Relaxed structures: amorphous As17Ge6Se64.7S12.3

A learned potential made each cell by melting and quenching, and set its density. DFT then relaxed only the atoms.

A cell of the glass (As14Ge5S10Se53), relaxed in r2SCAN-D3:
82
Lattice="13.6182 0 0 0 13.6182 0 0 0 13.6182" pbc="T T T"
S 9.085 3.265 0.095
Se 3.983 12.147 0.244
Se 6.94 0.885 0.327
Se 13.231 7.748 0.455
Se 9.142 8.437 0.871
Ge 8.569 12.921 1.024
Se 5.037 5.151 1.443
As 5.416 13.311 1.801
Se 10.494 0.311 1.928
Se 10.782 5.632 1.867
Se 12.553 9.577 1.862
Se 3.231 10.823 2.035
Se 7.229 5.574 2.102
As 9.495 2.504 2.227
Se 7.262 7.947 2.158
Se 7.055 11.589 2.261
S 0.705 13.481 2.293
Se 1.523 4.942 2.57
Se 11.618 3.585 2.676
Se 2.447 2.838 2.904
As 10.566 8.658 2.852
S 9.966 10.722 3.599
As 2.313 12.461 3.566
Se 0.648 1.521 3.725
Se 5.954 3.076 4.406
Se 1.05 10.709 4.575
Ge 2.099 5.898 4.711
Se 4.088 7.191 4.678
Se 0.076 7.07 5.032
Se 6.246 10.768 5.033
Ge 8.525 10.083 5.194
Se 6.11 0.91 5.264
S 8.585 7.873 5.431
Se 11.828 13.315 5.364
Se 10.966 1.826 5.748
S 4.162 0.303 6.148
Se 6.589 4.56 6.102
Se 2.83 4.349 6.358
As 4.66 5.916 6.667
As 1.035 11.287 6.936
Se 10.004 5.461 6.963
Se 5.636 9.589 6.997
Se 13.514 13.389 7.06
Se 12.694 9.905 7.214
Se 9.239 11.133 7.19
As 9.83 7.83 7.329
Se 9.261 1.657 7.351
As 0.076 7.703 7.371
Se 2.368 8.343 7.669
Se 4.522 0.006 8.304
Ge 7.541 10.003 8.403
Se 11.285 5.075 8.897
S 8.253 7.953 8.986
Se 3.592 1.897 9.329
As 10.55 1.803 9.392
Se 5.379 3.435 9.471
Se 1.196 4.832 9.506
Se 1.979 8.355 10.016
As 3.134 6.208 10.062
Se 11.036 11.266 10.127
Se 9.745 3.918 10.239
Se 6.883 11.316 10.243
S 0.678 13.604 10.407
Se 1.534 11.547 10.488
Se 8.988 0.421 10.582
Se 5.021 9.933 10.706
S 11.956 9.557 11.184
Se 13.425 5.366 11.286
Se 6.103 3.306 11.701
As 10.636 12.867 11.915
Se 6.776 6.934 11.99
As 13.566 10.794 12.169
S 3.098 5.893 12.291
Se 2.31 2.699 12.418
As 1.04 0.63 12.562
Ge 5.226 5.309 12.688
Se 5.677 8.893 12.696
Se 12.626 1.897 12.776
Se 1.315 8.991 13.037
S 9.249 11.528 13.057
As 0.355 3.848 13.158
Se 10.571 4.851 13.253

A cell of the glass (As14Ge5S10Se53), relaxed in r2SCAN-D3:
82
Lattice="13.6182 0 0 0 13.6182 0 0 0 13.6182" pbc="T T T"
S 1.418 6.715 -0.001
Se 9.481 6.046 0.231
Se 11.762 6.523 0.179
As 12.721 12.91 0.331
S 6.516 4.608 0.428
As 8.955 13.059 0.627
Se 0.733 1.01 0.65
As 2.483 8.503 0.919
S 0.232 10.984 0.864
Se 6.622 12.6 0.853
Se 2.962 3.42 1.259
S 4.525 7.598 1.399
Se 8.881 9.426 1.363
Se 10.002 11.351 2.01
Se 3.19 12.245 2.231
As 4.917 2.975 2.677
As 5.001 9.249 2.92
Se 0.138 1.177 2.966
Se 13.473 10.553 3.007
As 6.883 6.205 3.064
Se 6.771 13.534 3.057
Se 12.859 3.256 3.324
Se 9.065 3.366 3.333
S 0.551 6.531 3.498
Se 1.317 4.493 3.69
Ge 2.076 10.898 3.837
Ge 4.535 13.337 3.867
Se 5.154 4.881 4.113
Se 8.94 5.558 4.201
S 3.184 9.007 4.271
Se 3.751 1.844 4.479
Se 6.475 8.102 4.468
Se 9.645 2.147 5.242
S 9.886 8.508 5.71
Se 8.103 12.376 5.743
As 0.797 6.817 5.76
Se 4.537 12.098 5.898
Se 7.678 1.036 6.025
Se 2.176 12.02 5.954
Se 0.041 9.103 6.072
Se 11.515 11.591 6.436
Se 0.438 0.961 6.493
Se 12.315 6.004 6.613
Se 8.645 7.455 7.156
As 11.662 8.288 7.161
Se 5.595 3.132 7.428
Se 4.013 4.849 7.371
Se 12.708 2.735 7.476
Se 9.498 11.827 7.598
Se 2.004 3.679 7.795
As 12.797 13.076 7.925
Se 11.058 1.099 8.197
Se 7.509 9.28 8.334
S 5.82 8.189 9.142
Se 6.118 12.666 9.16
As 0.927 5.105 9.467
Se 2.5 12.217 9.619
As 5.085 2.409 9.672
Se 11.322 4.651 9.95
Se 2.835 6.479 9.993
Se 6.974 0.992 10.143
S 9.25 4.051 10.401
Se 13.172 8.111 10.545
Se 6.07 4.357 10.6
Se 4.572 11.679 10.618
Se 1.302 0.199 10.846
As 12.433 2.717 10.958
Se 9.901 8.457 11.117
Se 6.409 7.517 11.191
Se 0.891 3.833 11.508
Ge 1.603 7.696 11.603
Se 12.991 12.641 11.567
Se 9.223 12.039 12.117
S 6.46 9.353 12.39
Se 2.806 9.557 12.368
As 11.84 8.628 12.504
Ge 9.474 3.985 12.641
As 4.734 4.629 12.576
Ge 8.654 9.781 12.621
Se 4.014 2.401 13.005
Se 11.418 2.767 13.168
Se 7.659 2.777 13.591

A cell of the glass (As14Ge5S10Se53), relaxed in r2SCAN-D3:
82
Lattice="13.6182 0 0 0 13.6182 0 0 0 13.6182" pbc="T T T"
Se 8.399 6.016 0.156
As 6.563 13.169 0.519
Se 3.056 1.985 0.762
As 12.528 0.46 1.172
Se 7.368 11.059 1.398
S 0.451 12.448 1.395
S 11.533 7.64 1.847
Se 3.638 11.832 1.756
Se 5.629 4.541 1.934
Se 3.357 3.945 2.022
As 12.121 5.465 2.124
Se 9.542 3.062 2.293
Ge 3.863 0.478 2.448
Se 10.73 13.142 2.507
Se 6.231 0.783 2.606
Se 4.73 8.78 2.729
Se 13.111 2.038 2.949
Se 1.184 9.417 2.915
As 13.007 11.045 2.853
As 5.559 11.042 3.03
As 6.881 7.707 3.08
Se 10.322 4.816 3.626
As 10.887 1.61 3.741
Se 0.311 5.802 3.713
Se 11.376 8.336 3.932
Se 2.693 0.562 4.486
As 0.084 8.038 4.591
Se 7.917 9.259 4.623
Se 6.27 6.233 4.891
Se 2.473 2.864 5.244
Se 0.038 11.519 5.174
As 8.28 1.134 5.563
Se 10.111 11.77 5.8
Se 5.957 1.74 5.953
Se 2.896 6.028 5.969
Se 12.16 13.021 6.129
As 7.445 7.679 6.406
As 4.05 9.115 6.43
Se 11.68 6.263 6.493
S 3.873 11.396 6.463
S 12.597 2.833 6.842
Se 9.089 3.062 6.784
Se 1.138 2.263 7.072
Se 8.62 12.908 7.149
S 5.93 8.795 7.684
Ge 6.952 2.895 7.809
As 1.782 6.555 7.87
Se 10.486 7.691 7.89
Se 5.802 5.006 8.024
Se 12.306 4.557 8.133
Se 2.455 8.886 8.23
Se 3.883 0.835 8.275
As 4.954 12.164 8.282
Se 12.089 9.286 8.579
Se 2.877 5.058 9.509
Se 6.861 1.563 9.686
Se 13.456 8.099 10.01
Se 9.122 10.408 10.04
Se 9.688 1.491 10.118
Se 3.667 11.143 10.087
S 8.677 5.458 10.194
Ge 6.449 5.561 10.243
Se 2.668 0.864 10.274
Se 12.084 1.703 10.741
Se 5.616 7.759 10.686
Se 1.14 4.549 10.949
Se 7.517 11.85 10.982
Se 3.972 13.009 11.521
Ge 9.171 13.423 11.728
S 5.724 4.179 11.844
Se 9.568 8.961 11.787
As 9.007 4.318 12.126
Se 11.349 4.904 12.081
Se 11.272 12.305 12.155
Se 12.977 8.357 12.382
S 12.017 2.867 12.616
Se 1.567 7.686 12.732
S 1.554 5.486 12.915
Se 5.013 7.696 12.996
Se 10.339 10.602 13.42
Ge 6.083 5.647 13.496
S 8.383 0.786 13.591

A cell of the glass (As14Ge5S10Se53), relaxed in r2SCAN-D3:
82
Lattice="13.6182 0 0 0 13.6182 0 0 0 13.6182" pbc="T T T"
Se 8.079 11.074 0.239
Se 9.701 8.308 0.451
Se 12.03 1.575 0.828
Se 11.551 6.926 0.759
Se 6.143 5.179 0.96
S 5.887 1.629 1.084
As 3.678 2.123 1.226
As 9.769 2.432 1.226
Se 1.353 7.583 1.226
Se 12.989 8.492 1.86
Se 4.016 11.102 2.062
Se 6.658 3.326 2.29
As 4.834 7.583 2.718
Se 9.165 8.743 2.735
Se 0.672 3.373 2.877
Se 2.982 0.841 3.202
As 12.303 2.013 3.181
S 10.492 3.384 3.162
S 8.516 6.709 3.326
Se 8.143 13.22 3.425
Se 4.692 12.915 3.462
S 10.102 12.209 3.663
As 1.27 6.338 3.849
Se 3.76 9.47 3.751
Se 3.637 5.851 3.889
Se 6.57 6.863 4.323
Se 1.013 4.215 5.096
S 11.532 7.028 5.259
Se 1.272 8.32 5.305
As 0.757 12.695 5.359
As 10.863 13.254 5.523
Ge 7.431 12.947 5.7
Se 6.195 1.378 5.912
Se 9.138 9.215 6.007
Se 12.387 11.454 5.978
Se 5.867 11.266 6.209
Se 9.253 2.575 6.292
As 9.655 6.898 6.522
S 2.294 11.482 6.519
Se 11.112 3.943 6.566
S 0.509 0.869 6.721
Ge 13.165 7.525 6.7
S 9.195 12.602 6.979
Se 5.496 7.826 7.246
Ge 7.152 9.57 7.223
Se 0.508 5.572 7.703
As 2.326 0.643 8.109
Se 6.139 1.492 8.252
S 7.574 5.033 8.256
Ge 8.12 2.861 8.372
Se 12.118 8.877 8.352
Se 12.359 3.141 8.518
Se 1.927 11.965 8.635
Se 10.576 7.17 8.765
Se 11.19 1.236 9.063
Se 2.244 8.712 9.139
Se 4.552 8.442 9.38
Se 7.741 10.063 9.46
As 1.738 6.408 9.633
As 5.807 11.461 9.887
As 6.135 5.317 9.969
Se 1.338 1.467 10.148
Se 9.397 2.235 10.25
Se 12.344 12.091 10.659
S 0.065 6.76 11.123
Se 10.055 12.148 11.081
As 3.487 1.659 11.231
Se 6.841 13.263 11.167
Se 6.606 3.307 11.278
Se 13.126 10.027 11.416
Se 13.347 4.624 11.495
Se 7.408 6.781 11.48
Se 5.019 10.466 11.941
Se 3.359 3.946 12.038
Ge 7.653 4.852 12.793
Se 1.309 4.088 13.149
Se 0.821 10.882 13.244
As 6.03 12.269 13.186
Se 2.86 0.511 13.262
Se 9.884 4.325 13.304
Se 2.408 9.276 13.306
Se 9.725 12.631 13.403

A cell of the glass (As14Ge5S10Se53), relaxed in r2SCAN-D3:
82
Lattice="13.6182 0 0 0 13.6182 0 0 0 13.6182" pbc="T T T"
S 3.428 13.53 0.363
Se 12.891 1.769 0.513
S 8.442 4.836 0.536
Se 3.194 3.63 0.848
Ge 4.577 1.707 1.038
Se 13.11 6.693 1.008
Se 4.954 12.02 1.028
Ge 11.289 8.155 1.117
Se 9.284 1.524 1.614
As 7.419 3.088 1.55
S 0.634 9.905 1.771
Se 12.087 10.337 1.807
Se 2.83 7.334 2.291
Se 9.698 7.503 2.77
As 0.586 7.91 2.842
Se 6.747 10.444 3.247
Se 5.188 1.319 3.282
As 4.048 12.759 3.293
Se 11.638 0.052 3.513
Se 6.637 5.945 3.473
Se 8.963 11.286 3.494
As 10.155 1.875 3.796
Se 4.686 4.732 4.026
Se 13.545 1.539 4.118
Se 12.154 3.414 4.166
Ge 9.87 9.238 4.373
Se 1.567 3.745 4.503
Se 8.318 4.713 4.59
As 3.232 6.582 4.588
S 5.54 11.647 4.641
Se 1.969 10.361 4.997
Se 4.851 8.212 5.341
S 11.856 9.505 5.321
Se 3.179 0.147 5.702
Se 8.502 8.161 5.992
Se 1.313 12.34 5.979
Se 8.269 0.152 6.133
S 11.189 6.167 6.287
As 10.339 12.468 6.287
Se 2.612 3.251 6.476
As 7.255 3.615 6.512
Se 3.297 9.281 6.686
As 13.22 5.596 7.089
As 11.326 8.236 7.197
S 9.356 3.501 7.344
Se 2.689 5.379 7.594
Se 6.516 5.627 7.596
As 7.835 9.924 7.561
Se 11.556 0.475 7.662
Se 0.063 7.838 7.777
Se 5.006 0.751 7.878
Ge 9.37 1.333 7.887
Se 9.807 11.101 8.221
As 4.696 4.661 8.798
Se 3.055 0.849 9.184
Se 12.737 4.501 9.222
S 8.083 8.475 9.294
Se 6.448 2.005 9.468
Se 5.208 10.537 9.568
Se 2.398 12.293 9.721
Se 8.383 0.793 9.97
Se 11.224 5.98 10.22
Se 4.76 6.402 10.437
Se 12.475 11.342 10.405
Se 9.359 4.616 10.645
Ge 7.003 9.735 10.805
Se 1.748 9.061 10.85
Se 1.479 2.506 11.331
As 4.157 11.829 11.334
Se 13.155 9.387 11.527
Se 2.806 5.837 11.598
Se 13.408 13.096 11.596
Se 8.332 11.323 11.95
As 3.493 3.586 12.099
Se 13.321 3.443 12.545
S 6.616 8.456 12.593
Se 3.032 10.097 12.559
Se 10.13 8.146 12.697
Se 9.86 3.795 12.777
Se 11.561 0.281 12.935
S 6.442 2.02 13.422
As 8.339 9.543 13.586

A cell of the glass (As14Ge5S10Se53), relaxed in r2SCAN-D3:
82
Lattice="13.6182 0 0 0 13.6182 0 0 0 13.6182" pbc="T T T"
As 1.016 11.735 0.069
As 3.087 7.208 0.399
Se 11.924 13.306 1.042
S 0.468 0.066 1.144
Se 6.889 2.934 1.118
As 11.764 5.193 1.238
Se 9.627 6.361 1.176
S 7.414 0.748 1.432
Se 5.625 9.931 1.429
S 9.349 10.182 1.534
Ge 3.881 11.515 1.475
Ge 10.749 8.418 1.573
Se 1.82 10.43 1.95
As 3.039 4.053 2.347
Se 2.612 6.401 2.606
Se 11.128 3.343 2.659
Se 0.874 3.154 3.003
Se 4.17 13.356 2.983
Se 6.497 0.013 3.248
As 9.39 11.145 3.557
Se 11.721 8.301 3.747
As 6.314 6.14 4.145
Se 11.704 10.623 4.054
Se 6.072 3.783 4.506
Se 3.736 3.587 4.611
Se 11.534 4.551 4.573
Se 8.71 6.007 4.558
Se 0.392 4.561 4.819
Se 4.672 10.364 4.786
Se 8.202 9.484 4.85
Se 13.13 13.202 5.18
Se 9.177 0.939 5.834
Se 3.835 8.357 5.813
Se 6.62 10.887 5.926
Se 1.026 1.069 6.278
Se 5.681 7.037 6.294
Se 5.187 1.242 6.685
Se 8.959 6.202 6.904
Se 10.594 11.052 7.012
As 13.499 2.919 7.315
Se 1.006 7.902 7.346
S 4.447 12.871 7.304
As 12.283 12.71 7.362
Se 10.84 1.109 7.517
Ge 7.458 1.248 7.453
S 9.517 4.263 7.763
Se 12.635 6.663 7.752
Se 2.173 3.211 8.074
Se 7.734 3.304 8.657
S 7.33 13.264 8.997
Se 7.334 9.481 9.158
Se 10.046 11.142 9.335
As 5.449 7.969 9.427
Se 3.959 12.795 9.458
Se 1.649 13.18 9.524
As 1.755 7.525 9.632
Se 12.901 2.08 9.694
Se 13.46 6.125 9.939
As 9.321 13.391 10.003
As 1.625 1.905 10.083
Se 6.865 6.173 10.238
Se 12.786 10.288 10.311
S 10.423 7.572 10.744
Ge 8.263 8.006 10.756
Se 1.28 9.54 10.961
Se 4.377 8.891 11.402
Se 4.929 2.554 11.524
As 3.956 4.786 11.53
As 11.079 9.499 11.842
Se 6.312 12.209 11.982
Se 8.591 12.6 12.233
Se 7.056 2.975 12.42
S 11.489 0.479 12.635
Se 1.89 4.105 12.573
Se 11.86 4.122 12.699
Ge 6.067 9.942 12.704
Se 10.328 2.339 12.797
S 1.365 6.228 12.753
S 7.889 8.694 12.835
Se 3.246 12.431 13.002
Se 4.908 5.713 13.544
Se 12.507 8.655 13.6
